Relaxed structures from a DFT study of interstitial C near the interface of SiO2 on 4H-SiC(1-100)

They can include metastable forms and reference structures, such as a clean host or a free molecule. Learned potentials proposed many of the starting structures, and made any amorphous part.

A periodic cell (C81H4O69Si112, charge -1, net moment 1 μB), relaxed in HSE06:
266
Lattice="12.3112 0 0 0 10.0772 0 -0.1149 0.7693 25.09" pbc="T T T"
Si 7.615 5.16 0.191
Si 4.513 5.278 0.179
C 7.757 7.065 0.19
C 1.473 7.173 0.239
C 4.593 7.19 0.152
H 3.015 10.02 0.169
Si 1.463 5.283 0.314
Si 10.732 5.136 0.367
C 10.731 7.029 0.38
C 6.059 4.574 1.049
Si 6.152 7.766 1.048
Si 6.076 2.688 1.137
Si 3.009 2.779 1.117
C 9.134 4.533 1.137
Si 3.04 7.755 1.129
Si 12.275 2.638 1.158
Si 9.163 2.688 1.23
C 12.285 4.525 1.177
C 3.018 4.672 1.182
Si 9.196 7.749 1.202
Si 12.265 7.75 1.193
C 3.023 9.623 1.193
C 6.148 9.65 1.157
C 9.169 9.645 1.182
C 12.213 9.628 1.195
Si 1.479 0.186 2.038
Si 4.572 0.197 2.018
C 1.51 2.079 2.022
C 4.53 2.096 1.996
Si 7.64 0.184 2.09
Si 10.699 0.178 2.095
C 7.608 2.08 2.063
C 10.722 2.072 2.067
C 6.125 7.111 2.844
Si 3.02 5.245 2.946
Si 6.085 5.213 2.872
Si 9.153 5.204 2.92
C 3.029 7.132 2.913
C 9.179 7.1 2.947
C 12.261 7.093 2.945
Si 12.259 5.192 2.95
Si 1.488 2.699 3.807
Si 4.543 2.704 3.79
Si 7.618 2.7 3.823
Si 10.713 2.696 3.829
C 1.486 4.589 3.835
C 4.559 4.595 3.797
C 7.613 4.588 3.797
C 10.7 4.583 3.81
Si 1.487 7.74 3.822
Si 4.578 7.746 3.777
Si 7.633 7.729 3.811
Si 10.718 7.724 3.835
C 1.473 9.628 3.81
C 4.569 9.634 3.792
C 7.635 9.617 3.839
C 10.703 9.613 3.844
Si 3.021 0.177 4.686
Si 6.091 0.181 4.704
Si 9.168 0.175 4.724
Si 12.248 0.177 4.707
C 3.017 2.073 4.684
C 6.079 2.075 4.682
C 9.164 2.072 4.696
C 12.255 2.074 4.692
Si 1.471 5.219 5.611
Si 4.552 5.221 5.577
Si 7.618 5.221 5.583
Si 10.699 5.217 5.591
C 1.477 7.113 5.597
C 4.564 7.117 5.559
C 7.626 7.112 5.583
C 10.706 7.107 5.6
Si 3.006 2.697 6.46
Si 6.078 2.698 6.456
Si 9.161 2.699 6.468
Si 12.241 2.697 6.47
C 3.017 4.588 6.482
C 6.079 4.587 6.459
C 9.162 4.589 6.468
C 12.231 4.587 6.482
Si 3.024 7.735 6.472
Si 6.09 7.74 6.473
Si 9.165 7.737 6.486
Si 12.241 7.735 6.491
C 3.014 9.623 6.452
C 6.089 9.627 6.47
C 9.165 9.624 6.485
C 12.238 9.623 6.468
C 1.465 2.068 7.335
C 4.543 2.074 7.322
C 7.618 2.074 7.334
C 10.696 2.08 7.344
Si 1.468 10.249 7.34
Si 4.544 10.255 7.348
Si 7.626 10.257 7.365
Si 10.705 10.258 7.369
Si 6.072 5.222 8.233
C 3.023 7.105 8.25
C 6.092 7.114 8.242
Si 3.011 5.215 8.273
Si 9.16 5.225 8.253
Si 12.218 5.215 8.269
C 9.161 7.115 8.258
C 12.226 7.105 8.264
Si 1.448 2.684 9.116
Si 4.531 2.702 9.089
Si 7.609 2.7 9.106
Si 10.687 2.706 9.125
C 1.446 4.575 9.127
C 7.608 4.59 9.083
Si 1.47 7.729 9.121
Si 4.564 7.733 9.148
Si 7.625 7.746 9.146
C 1.456 9.605 9.084
C 4.537 9.614 9.107
C 7.627 9.63 9.136
C 10.707 9.625 9.132
C 4.56 4.594 9.164
C 10.678 4.601 9.187
Si 10.691 7.742 9.169
C 3.009 2.053 9.94
C 6.056 2.063 9.942
C 9.144 2.073 9.978
C 12.207 2.08 9.985
Si 2.971 10.238 9.986
Si -0.047 10.261 10.021
Si 6.062 10.256 9.985
Si 9.182 10.266 10.021
Si 7.599 5.232 10.832
Si 1.441 5.201 10.903
C 1.472 7.093 10.885
C 4.584 7.129 10.948
C 7.628 7.134 10.927
Si 4.579 5.208 10.987
Si 10.687 5.239 11.007
C 10.689 7.15 10.983
Si 2.946 2.628 11.715
Si 6.015 2.664 11.695
C 2.969 4.539 11.749
Si 9.163 2.672 11.751
Si 12.233 2.653 11.796
C 6.16 4.544 11.84
C 9.076 4.559 11.762
Si 2.997 7.731 11.777
Si -0.028 7.764 11.787
Si 6.114 7.808 11.833
Si 9.144 7.817 11.848
C 0.077 9.644 11.819
C 2.837 9.63 11.777
C 6.038 9.677 11.755
C 9.21 9.688 11.808
C 12.234 4.58 11.903
C 1.456 10.35 11.943
C 1.44 1.694 12.364
C 4.491 2.095 12.644
C 7.562 2.115 12.589
C 10.681 2.066 12.649
Si 7.601 10.329 12.631
Si 4.443 10.281 12.667
Si 10.803 10.282 12.775
O 8.655 4.943 13.117
O 3.154 6.924 13.212
O -0.053 7.05 13.268
Si 2.959 5.318 13.43
Si 7.119 4.439 13.504
O 6.366 7.504 13.46
O 8.948 7.565 13.477
Si 0.069 5.454 13.593
H 10.688 2.485 13.661
O 7.3 2.825 13.831
H 4.561 9.772 14.045
O 7.583 9.735 14.15
O 1.542 5.136 14.172
Si 1.272 1.501 14.342
Si 4.057 2.846 14.283
O 4.086 4.503 14.258
Si 7.649 8.114 14.309
O 10.807 9.772 14.34
O 2.009 10.025 14.489
O 2.555 2.492 14.695
O 11.393 5.118 14.832
O 6.577 5.06 14.86
O 4.915 2.377 15.561
O 2.934 7.841 15.778
Si 1.898 9.113 15.797
O 7.695 7.866 15.907
Si 11.244 9.435 15.871
O 0.347 8.63 15.966
Si 11.464 4.708 16.395
Si 6.256 5.236 16.432
O 11.046 3.153 16.512
O 5.252 6.513 16.532
O 10.04 8.621 16.577
O 11.412 0.62 16.855
Si 4.124 7.609 16.863
Si 4.492 2.932 17.025
O 7.735 5.287 17.018
O 3.127 3.793 17.134
O 0.636 4.893 17.058
O 2.373 10.055 17.053
Si 8.578 8.364 17.208
O 4.781 9.091 17.153
O 5.639 4.022 17.322
O 10.384 5.533 17.262
Si 11.749 2.043 17.446
O 1.006 2.388 17.656
Si 1.665 3.86 17.787
O 7.859 9.653 17.948
Si 3.774 10.19 17.851
O 4.387 1.607 17.959
Si 8.95 5.567 17.999
O 3.344 7.2 18.232
O 8.711 7.161 18.331
O 11.14 2.17 18.938
O 8.891 4.394 19.14
O 1.869 4.262 19.346
O 3.489 9.656 19.357
Si 8.055 10.215 19.486
Si 3.446 8.048 19.604
O 9.623 9.821 19.652
O 7.917 1.8 19.768
O 4.886 7.657 20.207
Si 8.588 3.266 20.294
O 11.747 8.201 20.335
Si 11.326 2.187 20.532
O 2.135 7.701 20.456
O 7.036 9.323 20.451
Si 1.257 4.344 20.833
Si 10.713 9.397 20.756
O 0.226 3.119 21.045
O 0.479 5.77 20.975
Si 0.668 7.378 21.035
O 11.557 0.672 21.075
O 9.937 2.815 21.07
Si 6.163 8.074 21.092
O 7.014 6.709 21.289
O 7.816 4.186 21.43
O 2.466 4.167 21.933
O 9.725 8.944 21.946
Si 7.845 5.637 22.181
O 9.289 6.398 22.391
O 5.515 8.386 22.537
O 0.644 7.881 22.56
Si 9.406 7.877 23.079
O 2.929 8.97 23.129
Si 2.736 4.513 23.488
Si 1.396 8.782 23.648
Si 4.468 8.937 23.615
O 7.329 5.45 23.719
O 0.742 10.287 23.691
O 4.939 10.506 23.749
O 4.081 5.425 23.759
O 7.624 0.894 23.867
O 10.468 0.861 23.902
O 1.444 5.413 23.905
O 8.026 8.226 23.911
H 10.675 5.487 24.049
O 10.669 8.115 24.069
Si 11.959 1.023 24.57
Si 6.151 1.119 24.561
Si 9.046 1.199 24.611
O 2.846 3.265 24.56
O 5.941 2.725 24.747
O 12.196 2.64 24.77
O 9.056 2.819 24.82

A periodic cell (C81H4O69Si112, charge -2), relaxed in HSE06:
266
Lattice="12.3112 0 0 0 10.0772 0 -0.1149 0.7693 25.09" pbc="T T T"
Si 4.468 5.292 0.214
Si 7.551 5.26 0.193
C 1.395 7.177 0.225
C 4.518 7.185 0.227
H 2.966 10.013 0.184
Si 10.641 5.156 0.325
Si 1.4 5.289 0.299
C 10.576 7.047 0.294
C 7.567 7.034 0.415
Si 6.017 2.696 1.136
Si 12.203 2.655 1.149
Si 2.95 2.789 1.121
C 9.077 4.546 1.139
C 5.995 4.567 1.058
Si 6.095 7.731 1.13
Si 2.967 7.756 1.135
Si 12.146 7.753 1.118
Si 9.098 2.709 1.219
C 12.211 4.546 1.16
C 2.946 4.678 1.193
Si 9.032 7.721 1.155
C 2.955 9.627 1.212
C 6.079 9.641 1.208
C 9.105 9.644 1.202
C 12.142 9.635 1.191
Si 1.406 0.193 2.03
Si 4.511 0.198 2.03
C 1.441 2.09 2.023
C 4.465 2.099 2.011
Si 7.58 0.188 2.096
Si 10.627 0.18 2.09
C 7.55 2.088 2.073
C 10.659 2.08 2.071
Si 6.023 5.235 2.866
Si 9.088 5.235 2.896
Si 12.186 5.207 2.927
Si 2.953 5.256 2.948
C 2.948 7.141 2.936
C 12.175 7.107 2.91
C 6.006 7.125 2.952
C 9.121 7.123 2.971
Si 1.422 2.713 3.799
Si 4.48 2.716 3.787
Si 7.56 2.718 3.814
Si 10.651 2.713 3.819
C 1.415 4.602 3.839
C 4.493 4.604 3.811
C 7.555 4.603 3.803
C 10.639 4.598 3.814
Si 1.403 7.749 3.8
Si 7.565 7.732 3.815
Si 10.646 7.736 3.823
Si 4.491 7.755 3.816
C 1.404 9.64 3.817
C 4.496 9.646 3.822
C 7.576 9.628 3.862
C 10.646 9.627 3.857
Si 2.953 0.191 4.686
Si 6.031 0.192 4.704
Si 9.11 0.186 4.722
Si 12.186 0.191 4.703
C 2.95 2.087 4.694
C 6.02 2.087 4.691
C 9.107 2.085 4.704
C 12.194 2.088 4.701
Si 1.412 5.232 5.603
Si 4.495 5.234 5.576
Si 7.566 5.236 5.573
Si 10.647 5.232 5.58
C 1.412 7.127 5.601
C 4.49 7.128 5.605
C 7.573 7.125 5.611
C 10.658 7.122 5.612
Si 6.028 2.712 6.447
Si 2.951 2.713 6.454
Si 9.11 2.714 6.46
Si 12.187 2.713 6.463
C 2.959 4.603 6.493
C 6.027 4.601 6.468
C 9.113 4.603 6.475
C 12.178 4.601 6.492
Si 2.959 7.747 6.479
Si 9.116 7.747 6.484
Si 12.187 7.748 6.487
Si 6.036 7.75 6.478
C 2.954 9.637 6.47
C 6.036 9.639 6.488
C 9.118 9.636 6.501
C 12.188 9.637 6.483
C 1.412 2.085 7.347
C 4.491 2.088 7.328
C 7.57 2.087 7.341
Si 1.416 10.269 7.34
Si 4.492 10.268 7.345
C 10.647 2.093 7.355
Si 7.578 10.27 7.364
Si 10.656 10.272 7.366
Si 6.033 5.236 8.229
Si 9.118 5.239 8.246
Si 2.966 5.23 8.271
Si 12.176 5.23 8.265
C 2.972 7.123 8.271
C 6.05 7.128 8.261
C 9.124 7.129 8.272
C 12.189 7.123 8.278
Si 1.407 2.705 9.109
Si 4.498 2.72 9.078
Si 7.571 2.715 9.098
Si 10.641 2.724 9.119
C 1.404 4.59 9.138
C 7.569 4.604 9.09
Si 1.428 7.743 9.132
C 1.416 9.634 9.111
C 4.499 9.624 9.125
C 7.591 9.643 9.148
C 4.52 4.611 9.173
C 10.639 4.616 9.195
Si 4.524 7.739 9.155
Si 10.652 7.747 9.172
Si 7.587 7.757 9.15
C 10.666 9.634 9.15
C 2.974 2.072 9.94
C 6.02 2.077 9.943
C 9.107 2.085 9.987
C 12.166 2.098 9.997
Si 2.954 10.259 9.969
Si 6.033 10.27 9.989
Si 9.141 10.28 10.028
Si 12.205 10.281 10.004
Si 7.573 5.245 10.833
Si 1.41 5.21 10.906
C 1.443 7.103 10.901
C 7.602 7.147 10.938
Si 4.554 5.22 10.989
Si 10.657 5.25 11.007
C 4.552 7.143 10.969
C 10.667 7.163 10.996
Si 2.955 2.645 11.706
Si 6.004 2.684 11.686
Si 9.132 2.685 11.752
Si 12.178 2.666 11.804
C 2.938 4.549 11.76
C 6.138 4.56 11.849
C 9.052 4.571 11.766
Si 2.964 7.732 11.791
Si -0.05 7.766 11.799
C 0.074 9.664 11.841
C 2.8 9.651 11.801
C 6.016 9.688 11.762
C 9.191 9.701 11.822
C 12.209 4.587 11.916
Si 6.095 7.815 11.851
Si 9.119 7.827 11.855
C 1.441 10.354 12.046
C 1.421 1.669 12.267
C 4.484 2.111 12.635
C 7.539 2.126 12.595
Si 7.58 10.338 12.645
C 10.649 2.077 12.674
Si 4.439 10.302 12.666
Si 10.78 10.295 12.794
O 8.641 4.952 13.121
O 3.117 6.944 13.237
O 12.238 7.063 13.281
Si 2.937 5.331 13.443
Si 7.106 4.454 13.516
O 6.357 7.521 13.478
O 8.938 7.576 13.482
Si 0.045 5.467 13.608
H 10.646 2.507 13.682
O 7.276 2.836 13.833
H 4.532 9.788 14.04
O 1.52 5.138 14.178
O 7.571 9.745 14.161
Si 4.067 2.863 14.273
O 4.073 4.514 14.254
Si 7.648 8.122 14.332
O 10.877 9.761 14.342
Si 1.294 1.435 14.432
O 2.538 2.482 14.593
O 2.047 10.005 14.605
O 11.379 5.136 14.845
O 6.591 5.073 14.876
O 4.905 2.369 15.541
O 2.986 7.796 15.927
O 7.742 7.867 15.917
Si 1.959 9.066 15.926
Si 11.297 9.395 15.885
O 0.401 8.594 15.998
O 11.102 3.128 16.444
Si 11.484 4.699 16.406
Si 6.319 5.252 16.463
O 5.348 6.547 16.546
O 10.117 8.541 16.542
O 11.471 0.612 16.824
Si 4.522 2.947 17.015
O 3.156 3.814 17.027
O 0.666 4.887 17.044
O 7.802 5.255 17.032
Si 4.244 7.635 16.976
O 4.846 9.158 17.133
Si 8.657 8.345 17.218
O 2.413 10.033 17.157
O 5.672 4.024 17.305
O 10.422 5.491 17.301
Si 11.801 2.044 17.419
O 1.073 2.377 17.535
Si 1.719 3.854 17.742
O 8.055 9.68 17.918
Si 3.846 10.203 17.924
O 4.396 1.65 17.96
Si 8.991 5.544 18.057
O 8.772 7.147 18.333
O 3.635 7.237 18.41
O 11.246 2.247 18.905
O 8.946 4.401 19.204
O 1.989 4.205 19.291
O 3.648 9.697 19.43
Si 8.292 10.198 19.488
O 9.898 9.835 19.572
O 8.12 1.784 19.706
Si 3.859 8.104 19.792
O 0.041 8.41 19.991
Si 8.687 3.219 20.335
O 5.332 7.897 20.282
O 7.302 9.365 20.424
Si 11.455 2.232 20.511
Si 11.126 9.379 20.529
O 2.582 7.67 20.683
Si 1.379 4.41 20.78
O 0.7 5.882 20.813
Si 1.006 7.477 20.946
O 11.798 0.723 20.982
O 0.303 3.232 21.002
O 10.066 2.8 21.079
O 6.98 6.448 21.262
Si 6.636 8.089 21.411
O 7.857 3.997 21.499
O 10.446 8.499 21.64
O 2.534 4.204 21.922
Si 7.869 5.492 22.203
O 9.363 6.181 22.291
O 0.708 7.926 22.47
O 7.966 8.354 22.51
O 5.507 8.268 22.639
Si 9.439 7.786 22.657
O 2.928 9.008 23.206
Si 2.728 4.534 23.495
Si 1.386 8.798 23.635
Si 4.484 8.888 23.662
O 0.686 10.287 23.697
O 4.053 5.444 23.793
O 7.375 5.388 23.757
O 4.916 10.475 23.771
O 7.577 0.86 23.9
O 10.412 0.858 23.889
O 1.409 5.409 23.892
H 10.623 5.454 24.029
O 10.299 8.157 24.006
Si 11.896 1.028 24.562
Si 6.11 1.081 24.596
Si 8.993 1.179 24.625
O 2.804 3.277 24.565
O 12.137 2.646 24.769
O 5.888 2.694 24.772
O 9.01 2.803 24.828

A periodic cell (C81H4O69Si112, charge -3, net moment 1 μB), relaxed in HSE06:
266
Lattice="12.3112 0 0 0 10.0772 0 -0.1149 0.7693 25.09" pbc="T T T"
Si 4.463 5.29 0.219
Si 7.546 5.258 0.193
C 1.39 7.176 0.227
C 4.513 7.184 0.228
H 2.96 10.011 0.185
Si 10.635 5.154 0.328
Si 1.394 5.288 0.304
C 10.57 7.045 0.295
C 7.561 7.033 0.413
Si 6.011 2.693 1.14
Si 2.944 2.787 1.126
C 9.07 4.543 1.139
C 5.99 4.564 1.058
Si 6.09 7.728 1.134
Si 2.962 7.754 1.139
Si 12.14 7.75 1.122
Si 9.092 2.706 1.223
Si 12.197 2.652 1.154
C 12.205 4.544 1.162
C 2.941 4.675 1.196
Si 9.026 7.718 1.158
C 2.949 9.625 1.213
C 6.073 9.639 1.209
C 9.099 9.641 1.203
C 12.136 9.633 1.192
Si 1.4 0.189 2.034
Si 4.505 0.195 2.034
C 1.435 2.087 2.024
C 4.459 2.097 2.012
Si 7.574 0.185 2.1
Si 10.62 0.177 2.094
C 7.544 2.085 2.075
C 10.653 2.077 2.073
Si 6.017 5.231 2.871
Si 9.082 5.231 2.901
Si 12.18 5.203 2.933
C 2.941 7.138 2.936
C 12.169 7.103 2.911
Si 2.947 5.252 2.953
C 6 7.122 2.951
C 9.114 7.12 2.971
Si 1.416 2.708 3.806
Si 4.473 2.712 3.793
Si 7.553 2.713 3.82
Si 10.645 2.708 3.825
C 1.409 4.598 3.84
C 4.486 4.599 3.812
C 7.548 4.599 3.804
C 10.632 4.593 3.816
Si 1.397 7.745 3.806
Si 7.558 7.728 3.82
Si 10.639 7.731 3.828
Si 4.485 7.751 3.82
C 1.398 9.635 3.817
C 4.489 9.642 3.822
C 7.569 9.624 3.86
C 10.639 9.623 3.856
Si 2.947 0.186 4.692
Si 6.024 0.187 4.708
Si 9.102 0.181 4.726
Si 12.179 0.186 4.708
C 2.944 2.082 4.696
C 6.013 2.083 4.693
C 9.1 2.081 4.706
C 12.187 2.083 4.703
Si 1.405 5.226 5.609
Si 4.487 5.229 5.582
Si 7.559 5.23 5.579
Si 10.64 5.226 5.586
C 1.405 7.121 5.601
C 4.483 7.123 5.604
C 7.566 7.12 5.609
C 10.651 7.117 5.612
Si 2.942 2.705 6.464
Si 6.019 2.706 6.456
Si 9.104 2.707 6.468
Si 12.181 2.705 6.471
C 2.952 4.596 6.494
C 6.019 4.595 6.469
C 9.105 4.597 6.476
C 12.171 4.594 6.493
Si 2.952 7.742 6.486
Si 6.028 7.745 6.483
Si 9.108 7.742 6.488
Si 12.18 7.742 6.494
C 2.948 9.631 6.468
C 6.028 9.634 6.485
C 9.109 9.631 6.497
C 12.18 9.632 6.479
C 4.483 2.082 7.333
C 7.561 2.081 7.343
Si 1.409 10.258 7.348
C 1.405 2.077 7.35
C 10.64 2.088 7.356
Si 4.484 10.261 7.353
Si 7.57 10.263 7.367
Si 10.649 10.265 7.372
Si 6.022 5.229 8.235
Si 2.958 5.222 8.279
Si 9.112 5.232 8.253
Si 12.169 5.222 8.271
C 2.967 7.113 8.27
C 6.041 7.121 8.26
C 9.115 7.122 8.27
C 12.18 7.113 8.276
Si 1.399 2.691 9.125
Si 4.481 2.708 9.094
Si 7.561 2.707 9.108
Si 10.642 2.713 9.131
C 1.397 4.582 9.141
C 7.56 4.596 9.09
Si 1.421 7.736 9.134
C 1.408 9.614 9.1
C 4.488 9.621 9.12
C 7.582 9.637 9.146
C 10.66 9.632 9.14
C 4.512 4.602 9.175
C 10.632 4.606 9.195
Si 4.516 7.739 9.159
Si 10.646 7.748 9.172
Si 7.579 7.752 9.152
C 6.009 2.071 9.949
C 2.961 2.061 9.954
C 9.099 2.079 9.985
C 12.162 2.087 10.005
Si 2.927 10.245 9.996
Si 6.018 10.262 9.991
Si 9.138 10.272 10.025
Si 12.215 10.267 10.027
Si 7.564 5.237 10.836
Si 1.404 5.208 10.912
C 1.436 7.1 10.9
C 7.594 7.14 10.936
Si 4.543 5.214 10.994
Si 10.652 5.244 11.009
C 4.548 7.136 10.967
C 10.656 7.155 10.987
Si 2.91 2.635 11.729
Si 5.981 2.671 11.7
Si 9.13 2.675 11.754
Si 12.201 2.657 11.816
C 2.933 4.549 11.76
C 9.045 4.563 11.762
Si 2.961 7.739 11.79
Si 9.114 7.824 11.847
Si 12.247 7.771 11.793
C 2.804 9.636 11.791
C 0.043 9.65 11.824
C 6.006 9.684 11.761
C 9.18 9.695 11.815
C 6.129 4.551 11.851
C 12.199 4.587 11.916
Si 6.087 7.814 11.851
C 1.423 10.35 11.968
C 1.411 1.693 12.393
C 7.53 2.12 12.592
Si 7.571 10.333 12.637
C 4.46 2.104 12.651
C 10.647 2.07 12.665
Si 4.416 10.287 12.68
Si 10.78 10.286 12.787
O 8.634 4.947 13.117
O 3.116 6.944 13.234
O 12.225 7.063 13.275
Si 2.935 5.333 13.44
Si 7.101 4.445 13.512
O 6.362 7.516 13.478
O 8.941 7.569 13.473
Si 0.043 5.469 13.601
H 10.646 2.487 13.678
O 7.279 2.831 13.834
H 4.574 9.776 14.05
O 1.517 5.147 14.176
O 7.57 9.742 14.155
Si 4.045 2.869 14.289
O 4.079 4.527 14.251
Si 7.657 8.121 14.324
O 10.831 9.775 14.349
Si 1.304 1.46 14.378
O 2.139 10.031 14.541
O 2.539 2.526 14.694
O 11.383 5.144 14.849
O 6.6 5.073 14.876
O 4.933 2.403 15.544
O 3.013 7.83 15.91
O 7.771 7.872 15.911
Si 2.004 9.125 15.865
Si 11.32 9.432 15.871
O 0.441 8.66 15.957
Si 11.504 4.701 16.404
O 11.116 3.135 16.452
Si 6.334 5.262 16.46
O 5.367 6.561 16.548
O 10.161 8.535 16.541
O 11.438 0.609 16.876
Si 4.546 2.964 17.017
O 0.685 4.89 17.044
O 7.823 5.269 17.023
Si 4.258 7.653 16.962
O 3.185 3.835 17.069
O 4.878 9.167 17.143
O 2.451 10.069 17.122
Si 8.696 8.351 17.202
O 5.697 4.043 17.32
O 10.447 5.493 17.311
Si 11.82 2.047 17.416
O 1.087 2.383 17.575
Si 1.734 3.858 17.75
O 8.082 9.683 17.909
Si 3.868 10.223 17.907
O 4.436 1.663 17.964
Si 9.01 5.554 18.049
O 8.797 7.156 18.329
O 3.643 7.251 18.396
O 11.251 2.267 18.906
O 8.949 4.413 19.203
O 1.99 4.223 19.303
O 3.649 9.712 19.415
Si 8.295 10.205 19.476
O 9.898 9.849 19.588
O 8.119 1.792 19.699
Si 3.858 8.121 19.773
O 0.042 8.423 19.994
Si 8.689 3.228 20.326
O 5.325 7.912 20.285
O 7.299 9.374 20.413
Si 11.456 2.245 20.506
Si 11.129 9.393 20.534
O 2.583 7.685 20.671
Si 1.376 4.42 20.783
O 0.7 5.894 20.822
Si 1.009 7.488 20.942
O 11.802 0.736 20.986
O 0.297 3.246 21.015
O 10.062 2.805 21.079
O 6.976 6.458 21.261
Si 6.633 8.101 21.404
O 7.855 4.006 21.492
O 10.455 8.507 21.646
O 2.531 4.209 21.927
Si 7.866 5.499 22.197
O 9.359 6.19 22.288
O 0.712 7.931 22.469
O 7.968 8.367 22.5
O 5.511 8.275 22.642
Si 9.439 7.795 22.654
O 2.926 9.009 23.209
Si 2.722 4.535 23.5
Si 1.384 8.799 23.639
Si 4.482 8.888 23.664
O 0.683 10.288 23.701
O 4.048 5.444 23.796
O 7.373 5.391 23.753
O 4.911 10.477 23.773
O 7.572 0.86 23.901
O 10.406 0.857 23.891
O 1.403 5.41 23.896
H 10.618 5.454 24.031
O 10.295 8.158 24.008
Si 11.89 1.026 24.566
Si 6.105 1.08 24.6
Si 8.988 1.177 24.629
O 2.799 3.277 24.567
O 12.131 2.644 24.771
O 5.884 2.693 24.773
O 9.004 2.801 24.831
